Relaxed point defects in BaGe2O5 (Cmce)

Each is one defect in a periodic cell, named by the atoms that it adds and removes. Nearby atoms may have rearranged, and its site needn't be the most stable one. Unless it was free, the lattice is the bulk crystal's, which may come from another functional.

O in place of one Ge atom (Ba12Ge23O61, charge -6), loosely relaxed in r2SCAN:
96
Lattice="-8.319 -4.937 0 8.319 -4.937 0 0 0 14.3577" pbc="T T T"
O -0.587 -4.788 0.112
Ba 0.055 -8.359 0.85
Ba -2.658 -3.363 0.895
Ba 2.779 -3.347 1.024
O -4.075 -5.885 1.324
O 1.536 -5.936 1.305
O 4.166 -5.945 1.323
O -1.298 -0.969 1.372
O 1.406 -0.96 1.436
O 5.471 -3.387 1.511
O -5.459 -3.332 1.457
O -1.398 -6.308 1.606
O 0.159 -3.223 1.649
Ge -0.023 -5.077 1.774
Ge 5.571 -5.074 2.012
Ge -5.475 -5.018 2.032
Ge 2.773 -6.693 2.552
Ge -2.78 -6.77 2.668
Ge 0.03 -1.743 2.674
O -2.824 -5.046 3.411
O 2.79 -5.018 3.379
O 1.366 -7.445 3.549
O -0.021 -0.069 3.457
O 4.109 -7.412 3.647
O -0.016 -5.083 3.594
O -1.406 -2.486 3.632
O 4.066 -2.497 3.57
O -5.559 -5.012 3.783
O 5.544 -5.048 3.761
O 1.318 -2.438 3.831
O -1.555 -7.475 3.895
Ge -0.011 -6.667 4.494
Ge -2.783 -1.752 4.57
Ge 2.782 -1.713 4.626
Ge -2.745 -5.026 5.147
Ge 2.799 -5.014 5.118
Ge 0.027 -0.071 5.2
O 0.049 -8.24 5.77
O -4.183 -5.891 5.808
O 1.354 -5.86 5.761
O 4.236 -5.853 5.808
O -1.283 -5.779 5.849
O -2.771 -3.322 5.759
O 2.799 -3.336 5.788
O -1.395 -0.955 5.858
O 1.467 -0.884 5.919
Ba -5.521 -3.376 6.017
Ba 0.023 -3.401 6.09
Ba 5.545 -3.414 6.084
O -3.051 -6.798 8.192
O 3.02 -6.781 8.165
Ba -0.002 -6.74 8.261
Ba -2.704 -1.752 8.288
O -6.89 -4.178 8.432
O 6.885 -4.191 8.423
Ba 2.691 -1.751 8.378
O -4.119 -4.305 8.515
O 0.026 -1.793 8.513
O -1.322 -4.332 8.559
O 1.329 -4.305 8.593
O 4.108 -4.318 8.566
Ge -0.007 -0.066 9.247
Ge 2.659 -5.355 9.33
Ge -2.663 -5.345 9.296
Ge -5.432 -3.311 9.546
Ge 5.398 -3.3 9.594
Ge -0.008 -3.39 9.8
O -1.76 -6.932 10.182
O 1.751 -6.927 10.169
O -1.433 -2.431 10.506
O -5.625 -4.774 10.621
O 5.633 -4.758 10.645
O 4.068 -2.463 10.621
O -4.106 -2.437 10.555
O 1.374 -2.485 10.686
O 0.003 -9.709 10.914
O -0.006 -4.82 10.865
O -2.914 -4.836 10.954
O 2.889 -4.847 11.002
Ge -2.771 -3.128 11.603
Ge 2.757 -3.18 11.725
Ge -5.451 -4.848 12.363
Ge 5.471 -4.813 12.384
Ge -0.027 -4.774 12.694
O 0.07 -6.539 12.844
O 5.396 -6.534 12.804
O -1.473 -3.617 12.779
O -5.437 -6.566 12.851
Ba 2.59 -6.616 12.925
Ba 0.01 -1.351 12.909
Ba -2.526 -6.585 12.965
O -4.039 -3.933 12.967
O 4.068 -3.898 13.014
O 1.497 -3.832 13.039
O -6.73 -4.147 13.299
O 6.759 -4.133 13.326

O in place of one Ge atom (Ba12Ge23O61, charge -1, atomic moments summing to 0.9 μB), loosely relaxed in r2SCAN:
96
Lattice="-8.319 -4.937 0 8.319 -4.937 0 0 0 14.3577" pbc="T T T"
Ba -0.002 -8.27 1.154
Ba -2.776 -3.321 1.163
Ba 2.774 -3.324 1.165
O -4.117 -5.836 1.325
O -1.426 -5.832 1.317
O 1.425 -5.836 1.32
O 4.116 -5.832 1.319
O -1.345 -0.889 1.315
O 1.342 -0.885 1.31
O -2.77 -8.209 1.417
O 2.769 -8.21 1.416
O -0.001 -3.268 1.423
Ge -5.547 -4.977 2.013
Ge 0 -4.974 2.016
Ge 5.544 -4.977 2.013
Ge -2.771 -6.636 2.6
Ge 2.773 -6.635 2.598
Ge 0.001 -1.695 2.606
O -2.766 -4.973 3.394
O 2.772 -4.973 3.394
O 0.003 -0.036 3.404
O -4.16 -7.362 3.582
O -1.373 -7.37 3.559
O 1.383 -7.37 3.568
O 4.172 -7.36 3.569
O -1.393 -2.424 3.569
O 1.404 -2.423 3.558
O -5.54 -4.965 3.754
O 0.003 -4.974 3.758
O 5.548 -4.964 3.755
Ge 0.002 -6.633 4.575
Ge -2.766 -1.682 4.58
Ge 2.77 -1.683 4.581
Ge -2.768 -4.968 5.142
Ge 2.77 -4.968 5.141
Ge 0 -0.032 5.155
O -0.002 -8.203 5.733
O -2.762 -3.265 5.725
O 2.766 -3.266 5.726
O -4.202 -5.82 5.828
O -1.349 -5.848 5.823
O 1.351 -5.844 5.825
O 4.205 -5.821 5.824
O -1.432 -0.888 5.828
O 1.433 -0.893 5.822
Ba -5.512 -3.303 6.067
Ba 0.003 -3.344 6.134
Ba 5.516 -3.306 6.078
O 1.656 -8.81 8.435
Ba 0.014 -6.651 8.365
Ba -2.556 -1.537 8.426
Ba 2.554 -1.526 8.421
O -1.615 -8.834 8.491
O -1.353 -4.195 8.53
O 1.367 -4.189 8.535
O -4.143 -3.99 8.541
O 4.168 -3.984 8.544
O 0.003 -2.03 8.462
O -2.882 -6.604 8.634
O 2.907 -6.588 8.632
Ge -2.797 -4.934 9.232
Ge 2.814 -4.925 9.235
O -0.052 -9.558 9.312
Ge 2.818 -8.155 9.746
Ge 0.001 -3.298 9.73
Ge -2.825 -8.15 9.771
O -0.052 -9.769 10.597
O -5.575 -4.884 10.588
O -0.001 -4.923 10.627
O 5.551 -4.882 10.605
O -1.41 -7.421 10.784
O 1.395 -7.43 10.764
O -4.176 -2.509 10.847
O -1.375 -2.544 10.804
O 1.362 -2.537 10.814
O 4.16 -2.5 10.848
O -2.802 -4.916 10.991
O 2.797 -4.909 10.994
Ge -0.002 -8.097 11.727
Ge -2.769 -3.252 11.77
Ge 2.758 -3.249 11.777
Ge -5.538 -4.92 12.321
Ge 5.529 -4.917 12.34
Ge -0.003 -4.892 12.362
O -1.287 -9.04 12.934
O 1.278 -9.043 12.919
O 0 -6.605 12.951
O -2.768 -1.676 12.954
O 2.758 -1.672 12.954
O -4.145 -4.064 13.071
O -1.436 -4.056 13.069
O 1.428 -4.057 13.073
O 4.134 -4.058 13.079
Ba -2.784 -6.563 13.208
Ba 2.779 -6.564 13.202
Ba -0.006 -1.644 13.224

O in place of one Ge atom (Ba12Ge23O61, charge -3, atomic moments summing to 0.9 μB), loosely relaxed in r2SCAN:
96
Lattice="-8.319 -4.937 0 8.319 -4.937 0 0 0 14.3577" pbc="T T T"
Ba 0 -8.258 1.113
Ba -2.774 -3.319 1.122
Ba 2.772 -3.318 1.122
O -4.121 -5.83 1.298
O -1.43 -5.827 1.293
O 1.428 -5.83 1.296
O 4.119 -5.827 1.294
O -1.342 -0.887 1.302
O 1.34 -0.884 1.298
O -2.778 -8.207 1.403
O 2.777 -8.207 1.403
O -0.001 -3.273 1.407
Ge -5.547 -4.975 1.997
Ge -0.001 -4.98 1.995
Ge 5.544 -4.975 1.996
Ge -2.775 -6.64 2.577
Ge 2.776 -6.64 2.576
Ge 0.001 -1.697 2.587
O -2.77 -4.975 3.365
O 2.775 -4.975 3.365
O 0.003 -0.039 3.386
O -4.179 -7.354 3.539
O -1.368 -7.37 3.519
O 1.377 -7.37 3.53
O 4.188 -7.353 3.529
O -1.399 -2.426 3.534
O 1.408 -2.425 3.522
O -5.546 -4.961 3.736
O 0.003 -4.98 3.735
O 5.551 -4.961 3.735
Ge 0 -6.645 4.554
Ge -2.76 -1.684 4.562
Ge 2.762 -1.684 4.562
Ge -2.773 -4.973 5.115
Ge 2.771 -4.972 5.115
Ge -0.001 -0.037 5.14
O -0.002 -8.207 5.7
O -2.753 -3.272 5.692
O 2.75 -3.272 5.693
O -1.357 -5.858 5.784
O 1.355 -5.855 5.787
O -4.209 -5.816 5.796
O 4.207 -5.819 5.792
O -1.43 -0.902 5.798
O 1.428 -0.905 5.794
Ba -5.487 -3.289 6.148
Ba 5.482 -3.288 6.146
Ba -0.001 -3.388 6.176
O -1.773 -8.791 8.36
O 1.77 -8.792 8.359
O 0 -2.111 8.401
Ba 0.002 -6.879 8.452
Ba -5.85 -6.376 8.48
Ba 5.85 -6.378 8.481
O -1.304 -4.288 8.52
O 1.304 -4.285 8.522
O -2.963 -6.566 8.64
O 2.966 -6.565 8.639
O -4.033 -3.903 8.569
O 4.034 -3.906 8.567
Ge -2.772 -4.928 9.247
Ge 2.772 -4.928 9.247
O -0.018 -9.627 9.685
Ge -2.834 -8.161 9.703
Ge 2.831 -8.162 9.701
Ge -0.001 -3.362 9.678
O -0.003 -4.953 10.645
O -5.525 -4.864 10.627
O 5.518 -4.864 10.627
O -1.429 -7.438 10.805
O 1.424 -7.437 10.8
O -1.371 -2.573 10.774
O 1.365 -2.572 10.777
O -4.195 -2.504 10.881
O 4.188 -2.501 10.876
O -0.006 -9.843 11.047
O -2.778 -4.912 11.01
O 2.772 -4.911 11.01
Ge 0.001 -8.11 11.734
Ge -2.77 -3.238 11.757
Ge 2.767 -3.237 11.757
Ge -5.536 -4.876 12.358
Ge -0.001 -4.88 12.369
Ge 5.535 -4.876 12.358
O -0.001 -6.593 12.966
O -2.751 -1.653 12.95
O 2.749 -1.652 12.95
O -1.356 -8.979 13.071
O 1.352 -8.978 13.067
Ba -2.783 -6.556 13.144
Ba 2.781 -6.557 13.144
O -4.108 -4.053 13.093
O 4.106 -4.051 13.09
O -1.424 -4.032 13.079
O 1.422 -4.034 13.081
Ba 0 -1.625 13.149

O in place of one Ge atom (Ba12Ge23O61, charge -5, atomic moments summing to 0.9 μB), loosely relaxed in r2SCAN:
96
Lattice="-8.319 -4.937 0 8.319 -4.937 0 0 0 14.3577" pbc="T T T"
Ba 0.018 -8.376 0.943
Ba -2.698 -3.429 0.984
Ba 2.77 -3.386 1.052
O 1.545 -6.003 1.339
O 4.163 -5.981 1.321
O -4.118 -5.927 1.324
O -1.319 -1.012 1.361
O 1.362 -1.01 1.401
O -1.49 -6.199 1.543
O -5.475 -3.374 1.469
O 5.484 -3.405 1.511
O 0.05 -3.305 1.573
Ge -0.004 -5.135 1.799
Ge -5.521 -5.065 2.022
Ge 5.561 -5.099 2.012
Ge 2.778 -6.743 2.578
Ge 0.001 -1.795 2.642
Ge -2.793 -6.787 2.67
O -2.841 -5.076 3.425
O 2.796 -5.062 3.386
O -0.025 -0.119 3.432
O 1.376 -7.49 3.576
O -0.01 -5.123 3.602
O -4.19 -2.522 3.638
O -1.41 -2.529 3.626
O 4.074 -2.536 3.58
O 1.329 -2.506 3.733
O -1.513 -7.513 3.816
O -5.583 -5.057 3.772
O 5.543 -5.08 3.759
Ge -0.007 -6.707 4.508
Ge -2.783 -1.782 4.577
Ge 2.758 -1.759 4.606
Ge 2.792 -5.047 5.126
Ge -2.771 -5.052 5.161
Ge 0.008 -0.104 5.175
O 0.032 -8.278 5.759
O -4.215 -5.915 5.807
O 1.342 -5.891 5.768
O 4.229 -5.888 5.806
O -1.305 -5.835 5.83
O -2.776 -3.35 5.767
O 2.777 -3.363 5.772
O -1.41 -0.984 5.847
O 1.436 -0.949 5.88
Ba -5.536 -3.406 6.042
Ba 0.008 -3.433 6.071
Ba 5.542 -3.424 6.074
O -3.026 -6.761 8.196
O 3.019 -6.754 8.188
Ba 0.006 -6.719 8.253
Ba -2.702 -1.721 8.31
O -6.881 -4.156 8.44
O 6.897 -4.165 8.426
Ba 2.706 -1.721 8.359
O -4.104 -4.272 8.547
O 0.023 -1.766 8.508
O -1.316 -4.288 8.557
O 1.337 -4.272 8.579
O 4.111 -4.278 8.571
Ge 0.001 -0.039 9.25
Ge -2.65 -5.311 9.315
Ge 2.661 -5.318 9.337
Ge -5.419 -3.272 9.57
Ge 5.41 -3.264 9.589
Ge 0.004 -3.34 9.755
O -1.747 -6.901 10.194
O 1.753 -6.898 10.195
O -4.232 -7.353 10.623
O 4.226 -7.343 10.591
O -5.611 -4.732 10.645
O -1.399 -2.417 10.556
O 5.638 -4.719 10.651
O 1.377 -2.453 10.671
O 0.003 -4.805 10.799
O 0.012 -9.668 10.916
O -2.862 -4.792 10.982
O 2.882 -4.803 11.009
Ge -2.753 -3.088 11.638
Ge 2.771 -3.12 11.707
Ge -5.465 -4.785 12.387
Ge 5.493 -4.769 12.391
Ge 0.007 -4.653 12.566
O 0.036 -6.454 12.846
O 5.428 -6.492 12.824
O -5.44 -6.51 12.852
O -1.457 -3.61 12.861
Ba 0.014 -1.289 12.918
Ba 2.658 -6.555 12.98
Ba -2.598 -6.536 12.983
O -4.029 -3.896 12.992
O 4.071 -3.865 13.012
O 1.512 -3.769 13.007
O -6.74 -4.063 13.321
O 6.768 -4.062 13.332
O -0.341 -4.995 14.353

Ba in place of one O atom (Ba13Ge24O59, charge +2), loosely relaxed in r2SCAN:
96
Lattice="-8.319 -4.937 0 8.319 -4.937 0 0 0 14.3577" pbc="T T T"
Ba -0.009 -8.24 1.302
O -4.126 -5.813 1.339
O -1.442 -5.804 1.329
O 1.423 -5.807 1.333
O 4.109 -5.81 1.336
Ba -2.798 -3.309 1.259
Ba 2.779 -3.309 1.262
O -2.778 -8.19 1.423
O 2.759 -8.189 1.423
O -0.01 -3.252 1.449
O -1.362 -0.871 1.383
O 1.344 -0.867 1.382
Ge -0.01 -4.963 2.024
Ge -5.54 -4.944 2.046
Ge 5.523 -4.944 2.046
Ge -2.78 -6.613 2.609
Ge 2.761 -6.614 2.609
Ge -0.009 -1.704 2.674
O -2.785 -4.971 3.428
O 2.769 -4.972 3.428
O -0.009 -0.047 3.455
O -4.16 -7.374 3.583
O -1.391 -7.356 3.565
O 1.376 -7.356 3.572
O 4.146 -7.374 3.576
O -1.409 -2.459 3.585
O 1.395 -2.458 3.581
O -5.535 -4.973 3.78
O -0.008 -4.96 3.763
O 5.519 -4.973 3.78
Ge -0.01 -6.611 4.568
Ge -2.798 -1.711 4.573
Ge 2.78 -1.71 4.574
Ge -2.783 -4.987 5.174
Ge 2.762 -4.987 5.174
Ge -0.011 -0.051 5.2
O -0.011 -8.158 5.682
O -1.352 -5.842 5.846
O 1.331 -5.84 5.849
O -2.802 -3.288 5.757
O 2.782 -3.288 5.757
O -1.497 -0.959 5.785
O 1.474 -0.959 5.784
O -4.197 -5.858 5.861
O 4.176 -5.861 5.858
Ba -0.009 -3.364 5.985
Ba -5.542 -3.33 5.964
Ba 5.521 -3.33 5.965
Ge -0.009 -9.837 7.701
Ba -2.824 -1.688 8.249
Ba -0.009 -6.586 8.302
Ba 2.805 -1.688 8.255
O -1.467 -8.996 8.536
O -1.368 -4.152 8.529
O -6.855 -4.074 8.509
O 1.353 -4.141 8.542
O -0.009 -1.816 8.475
O -4.204 -4.09 8.588
O 4.193 -4.105 8.581
O -2.78 -6.642 8.67
O 2.761 -6.643 8.671
Ge -2.79 -4.955 9.284
Ge 2.775 -4.955 9.286
Ge -0.016 -3.374 9.666
Ge -2.802 -8.208 9.772
Ge 2.773 -8.213 9.768
O -0.023 -4.939 10.648
Ba -0.018 -0.37 10.591
O -5.66 -4.907 10.655
O 5.622 -4.902 10.66
O -1.396 -2.542 10.706
O -1.374 -7.479 10.817
O 1.293 -7.501 10.758
O -4.22 -2.516 10.832
O 1.326 -2.547 10.752
O 4.152 -2.513 10.79
O -2.813 -4.889 11.033
O 2.77 -4.892 11.035
Ge -2.784 -3.192 11.776
Ge 2.755 -3.193 11.78
Ge -0.015 -7.781 11.963
Ge -5.524 -4.831 12.401
Ge 5.509 -4.831 12.408
Ge -0.005 -4.715 12.373
O -5.6 -6.544 12.936
O 5.581 -6.545 12.936
O -1.258 -8.988 12.974
O 1.251 -8.966 12.963
O -0.006 -6.392 13.087
O -4.131 -3.979 13.102
O 4.117 -3.964 13.092
O -1.45 -3.921 13.056
O 1.44 -3.935 13.072
Ba -2.827 -6.477 13.327
Ba 2.812 -6.482 13.332
Ba -0.004 -1.658 13.669

Ba in place of one O atom (Ba13Ge24O59, charge +4), loosely relaxed in r2SCAN:
96
Lattice="-8.319 -4.937 0 8.319 -4.937 0 0 0 14.3577" pbc="T T T"
Ba -0.003 -8.222 1.19
Ba -2.819 -3.321 1.22
Ba 2.81 -3.326 1.213
O -1.432 -5.805 1.344
O -4.129 -5.82 1.383
O 1.426 -5.811 1.353
O 4.123 -5.814 1.385
O -1.375 -0.932 1.413
O 1.371 -0.936 1.406
O -2.737 -8.211 1.452
O 2.734 -8.211 1.465
O -0.004 -3.246 1.516
Ge -0.003 -4.967 2.048
Ge -5.552 -4.962 2.092
Ge 5.545 -4.957 2.094
Ge -2.733 -6.615 2.61
Ge 2.734 -6.612 2.62
Ge 0.001 -1.708 2.671
O 0.025 -9.841 3.292
O -2.801 -4.964 3.437
O 2.799 -4.958 3.44
O -4.102 -7.427 3.559
O 4.12 -7.404 3.562
O -1.362 -7.34 3.604
O 1.369 -7.335 3.628
O -0.003 -4.918 3.784
O -1.351 -2.36 3.763
O 1.356 -2.369 3.757
O -5.595 -5.005 3.851
O 5.621 -4.988 3.855
Ge 2.906 -1.762 4.534
Ge -0.009 -6.551 4.602
Ge -2.894 -1.739 4.56
Ge -0.066 -9.718 4.98
Ge -2.793 -4.951 5.179
Ge 2.767 -4.954 5.182
O -0.03 -8.103 5.752
O -4.233 -5.842 5.848
O -2.814 -3.236 5.774
O 2.794 -3.235 5.773
O -1.369 -5.79 5.866
O 1.342 -5.789 5.873
O 4.208 -5.832 5.851
Ba 2.758 -8.231 6.038
Ba -0.012 -3.333 5.993
O 7.045 -5.594 6.068
O -7.141 -5.547 6.095
Ba 5.53 -3.291 6.085
Ge 0.013 -0.176 7.555
Ba -0.014 -6.676 8.301
O 6.978 -4.214 8.335
O 0.002 -1.833 8.344
Ba -2.822 -1.689 8.293
Ba 2.798 -1.696 8.295
O -6.93 -4.197 8.362
O -1.361 -4.183 8.518
O 1.345 -4.175 8.533
O -4.211 -4.12 8.575
O 4.193 -4.107 8.597
O -2.789 -6.684 8.664
O 2.758 -6.677 8.654
Ge -2.784 -4.977 9.275
Ge 2.762 -4.983 9.286
Ge -0.017 -3.449 9.671
Ge -5.516 -3.285 9.766
Ge 5.439 -3.243 9.822
Ba -0.025 -0.365 10.482
O -5.669 -4.916 10.613
O 5.627 -4.892 10.616
O -1.358 -7.52 10.719
O 1.288 -7.543 10.689
O -0.016 -4.995 10.653
O -1.378 -2.569 10.666
O 1.312 -2.571 10.705
O -4.194 -2.52 10.803
O 4.116 -2.488 10.82
O -2.807 -4.911 11.021
O 2.779 -4.906 11.033
Ge -2.775 -3.21 11.761
Ge 2.719 -3.209 11.783
Ge -0.018 -7.808 11.914
Ge -5.537 -4.845 12.369
Ge 5.506 -4.844 12.377
Ge -0.018 -4.743 12.373
O -1.265 -8.983 12.925
O 1.243 -8.971 12.923
O 5.586 -6.556 12.898
O 2.69 -1.616 12.916
O -1.456 -3.932 13.047
O -0.015 -6.431 13.055
O -4.144 -3.992 13.071
O 4.119 -3.981 13.077
O 1.424 -3.946 13.063
Ba -2.847 -6.487 13.333
Ba 2.819 -6.496 13.328
Ba -0.014 -1.652 13.651

Ba in place of one O atom (Ba13Ge24O59, charge -2), loosely relaxed in r2SCAN:
96
Lattice="-8.319 -4.937 0 8.319 -4.937 0 0 0 14.3577" pbc="T T T"
Ba -0.011 -8.23 1.155
Ba -2.784 -3.285 1.202
Ba 2.762 -3.286 1.202
O -4.144 -5.791 1.317
O -1.45 -5.783 1.285
O 1.427 -5.783 1.284
O 4.123 -5.791 1.317
O -2.811 -8.161 1.429
O 2.791 -8.162 1.429
O -0.011 -3.221 1.459
O -1.335 -0.845 1.481
O 1.313 -0.847 1.481
Ge -0.012 -4.942 1.967
Ge -5.543 -4.915 2.05
Ge 5.521 -4.914 2.051
Ge -2.798 -6.593 2.583
Ge 2.776 -6.592 2.582
Ge -0.01 -1.644 2.785
O -2.799 -4.94 3.388
O 2.776 -4.939 3.387
O -1.399 -7.32 3.512
O 1.378 -7.32 3.512
O -4.18 -7.341 3.562
O 4.16 -7.34 3.56
O -1.422 -2.465 3.612
O 1.4 -2.466 3.614
O -0.012 -4.933 3.706
O -0.011 -0.048 3.662
O -5.525 -4.95 3.786
O 5.503 -4.948 3.787
Ge -0.011 -6.574 4.514
Ge -2.8 -1.687 4.602
Ge 2.778 -1.688 4.602
Ge -2.808 -4.955 5.141
Ge 2.785 -4.953 5.139
Ge -0.011 -0.007 5.45
O -0.01 -7.977 5.679
O -4.187 -5.849 5.837
O -1.366 -5.766 5.793
O 1.343 -5.765 5.792
O 4.163 -5.848 5.836
O -2.85 -3.286 5.759
O 2.829 -3.285 5.759
O -1.568 -1.024 5.847
O 1.546 -1.025 5.848
Ba 2.757 -8.231 5.992
Ba -0.013 -3.353 6.016
Ba 5.542 -3.297 6
Ge 0.003 -9.754 7.865
Ba -0.013 -6.566 8.202
Ba -2.703 -1.706 8.295
Ba 2.677 -1.709 8.3
O -1.608 -8.798 8.372
O 1.593 -8.77 8.357
O -3.006 -6.641 8.542
O 2.992 -6.635 8.541
O -0.018 -2.217 8.471
O -1.409 -4.322 8.574
O 1.385 -4.32 8.574
O -4.198 -4.109 8.602
O 4.175 -4.108 8.603
Ge -2.848 -5.05 9.309
Ge 2.824 -5.049 9.31
Ge -2.821 -8.162 9.713
Ge 2.799 -8.157 9.71
Ge -0.013 -3.515 9.687
O -1.496 -7.191 10.568
O 1.475 -7.182 10.564
Ba -0.021 -0.514 10.572
O -0.013 -4.977 10.736
O -5.747 -4.819 10.708
O 5.71 -4.824 10.712
O -1.402 -2.639 10.755
O 1.374 -2.636 10.755
O -4.176 -2.523 10.807
O 4.15 -2.521 10.804
O -2.875 -4.937 11.055
O 2.848 -4.933 11.057
Ge -0.006 -7.747 11.589
Ge -2.804 -3.245 11.8
Ge 2.779 -3.242 11.799
Ge -5.491 -4.902 12.466
Ge 5.465 -4.903 12.472
Ge -0.01 -4.72 12.455
O -2.824 -1.701 12.949
O 2.801 -1.698 12.945
O -0.009 -6.414 13.007
O -4.058 -4.031 13.097
O 4.034 -4.03 13.099
O -1.46 -3.932 13.112
O 1.438 -3.93 13.113
Ba -2.751 -6.591 13.227
Ba 2.73 -6.591 13.229
O -6.825 -4.22 13.347
O 6.806 -4.218 13.34
Ba -0.01 -1.568 13.668

Ba in place of one O atom (Ba13Ge24O59, charge -4), loosely relaxed in r2SCAN:
96
Lattice="-8.319 -4.937 0 8.319 -4.937 0 0 0 14.3577" pbc="T T T"
Ba -0.011 -8.256 1.069
O -1.609 -5.913 1.24
O 1.588 -5.912 1.239
O -4.191 -5.823 1.311
O 4.17 -5.82 1.309
Ba -2.778 -3.278 1.263
Ba 2.76 -3.279 1.264
O -5.485 -3.26 1.409
O 5.464 -3.259 1.411
Ge -0.01 -4.941 1.467
O -0.007 -3.03 1.505
O -1.336 -0.798 1.48
O 1.317 -0.797 1.478
Ge -5.538 -4.913 2.062
Ge 5.519 -4.913 2.062
Ge -2.803 -6.599 2.541
Ge 2.784 -6.597 2.537
Ge -0.009 -1.65 2.787
O -0.009 -5.009 3.301
O -2.841 -4.933 3.355
O 2.822 -4.932 3.353
O -1.442 -7.363 3.493
O 1.426 -7.361 3.493
O -4.177 -7.325 3.577
O 4.163 -7.322 3.569
O -1.429 -2.445 3.66
O 1.413 -2.444 3.66
O -0.007 -0.053 3.672
O -5.532 -4.933 3.798
O 5.515 -4.931 3.798
Ge -0.01 -6.528 4.312
Ge 5.516 -6.594 4.625
Ge 2.788 -1.658 4.628
Ge -2.824 -4.917 5.097
Ge 2.805 -4.917 5.095
Ge -0.01 -9.822 5.453
O -0.01 -7.904 5.57
O -1.327 -5.674 5.668
O 1.308 -5.674 5.666
O -4.177 -5.822 5.818
O 4.158 -5.822 5.815
O -2.857 -3.266 5.773
O 2.84 -3.269 5.775
O -1.569 -0.996 5.874
O 1.552 -1 5.876
Ba -2.772 -8.214 5.98
Ba 2.759 -8.207 5.959
Ba -0.011 -3.321 5.953
Ge 0.028 -9.828 7.872
Ba -0.019 -6.561 7.929
O 1.559 -8.765 8.332
O -3.171 -6.78 8.349
O -1.555 -8.825 8.387
O 3.166 -6.768 8.351
Ba 2.56 -1.862 8.384
Ba -2.582 -1.834 8.375
O -0.023 -2.461 8.593
O -4.109 -4.315 8.654
O 4.095 -4.317 8.659
O -1.38 -4.544 8.864
O 1.355 -4.537 8.856
Ge -2.817 -5.386 9.489
Ge 2.789 -5.382 9.488
Ge -5.384 -3.289 9.568
Ge 5.365 -3.295 9.582
Ge -0.017 -3.673 9.941
O -1.79 -6.897 10.316
O 1.758 -6.897 10.302
O -5.798 -4.747 10.664
O 5.752 -4.745 10.696
O -4.099 -2.505 10.727
O 4.062 -2.505 10.716
Ba -0.03 -0.333 10.718
O -1.357 -2.643 10.869
O 1.319 -2.639 10.868
O -3.073 -4.915 11.189
O 3.024 -4.911 11.189
Ge -0.013 -7.098 11.263
O -0.014 -5.051 11.285
Ge -2.803 -3.222 11.847
Ge 2.77 -3.218 11.843
Ge -5.486 -4.841 12.418
Ge 5.459 -4.84 12.45
O -5.484 -6.555 12.925
O 5.457 -6.559 12.937
O -6.941 -4.196 13.128
O -4.153 -3.91 13.146
Ba -2.78 -6.578 13.249
O -0.012 -6.592 13.152
Ba 2.75 -6.581 13.245
O 6.91 -4.192 13.159
O -1.596 -3.856 13.216
O 4.117 -3.905 13.151
O 1.565 -3.847 13.218
Ge -0.013 -4.766 13.259
Ba -0.009 -1.544 13.671

Ba in place of one O atom (Ba13Ge24O59, charge +3, atomic moments summing to 0.9 μB), loosely relaxed in r2SCAN:
96
Lattice="-8.319 -4.937 0 8.319 -4.937 0 0 0 14.3577" pbc="T T T"
Ba -0.012 -8.224 1.249
Ba -2.814 -3.316 1.264
Ba 2.787 -3.315 1.26
O -2.772 -8.194 1.448
O -4.132 -5.815 1.365
O -1.445 -5.808 1.35
O 1.419 -5.81 1.351
O 4.104 -5.814 1.362
O -1.379 -0.899 1.373
O 1.355 -0.901 1.38
O 2.745 -8.196 1.453
O -0.011 -3.255 1.476
Ge -0.013 -4.969 2.043
Ge -5.553 -4.954 2.067
Ge 5.527 -4.953 2.059
Ge -2.776 -6.616 2.629
Ge 2.749 -6.613 2.631
Ge -0.013 -1.711 2.652
O 8.307 -4.941 3.342
O -2.799 -4.964 3.443
O 2.766 -4.96 3.442
O -4.163 -7.371 3.598
O 4.136 -7.366 3.6
O -1.389 -7.349 3.601
O 1.361 -7.348 3.605
O -1.398 -2.414 3.639
O 1.366 -2.411 3.654
O -5.578 -4.97 3.81
O 5.549 -4.966 3.802
O -0.016 -4.94 3.781
Ge -0.016 -6.583 4.592
Ge -2.82 -1.694 4.591
Ge 2.799 -1.701 4.591
Ge -0.025 -9.855 5.059
Ge -2.79 -4.962 5.186
Ge 2.757 -4.961 5.185
O -0.021 -8.176 5.727
O -2.798 -3.254 5.774
O 2.766 -3.253 5.776
O -4.221 -5.83 5.869
O -1.362 -5.821 5.865
O 1.329 -5.82 5.865
O 4.187 -5.826 5.868
O -1.418 -0.851 5.85
O 1.366 -0.836 5.875
Ba -5.549 -3.306 5.99
Ba -0.015 -3.339 5.978
Ba 5.517 -3.309 5.997
Ge -0.001 -0.047 7.678
Ba -0.008 -6.622 8.299
Ba -2.827 -1.693 8.268
Ba 2.813 -1.695 8.275
O -6.889 -4.132 8.445
O 6.877 -4.135 8.448
O -0.006 -1.786 8.399
O -1.359 -4.155 8.531
O 1.345 -4.158 8.532
O -4.205 -4.108 8.582
O 4.191 -4.108 8.582
O -2.773 -6.66 8.661
O 2.759 -6.661 8.661
Ge -2.782 -4.967 9.28
Ge 2.769 -4.969 9.281
Ge -0.006 -3.419 9.674
Ge -5.516 -3.276 9.771
Ge 5.504 -3.276 9.772
O -5.652 -4.909 10.632
O 5.636 -4.909 10.634
Ba -0.01 -0.385 10.569
O -1.329 -7.518 10.736
O 1.318 -7.517 10.739
O -0.007 -4.973 10.653
O -1.357 -2.56 10.703
O 1.347 -2.56 10.7
O -4.179 -2.516 10.802
O 4.168 -2.516 10.805
O -2.795 -4.902 11.028
O 2.784 -4.903 11.028
Ge -2.77 -3.204 11.773
Ge 2.755 -3.204 11.773
Ge -0.008 -7.793 11.937
Ge -5.528 -4.839 12.385
Ge 5.509 -4.839 12.387
Ge -0.01 -4.733 12.377
O -1.266 -8.974 12.946
O 1.245 -8.978 12.944
O 5.59 -6.552 12.915
O 2.71 -1.615 12.914
O -0.01 -6.415 13.073
O -4.138 -3.981 13.084
O 4.118 -3.981 13.085
O -1.454 -3.935 13.058
O 1.434 -3.936 13.056
Ba -2.838 -6.486 13.342
Ba 2.819 -6.487 13.341
Ba -0.01 -1.665 13.663
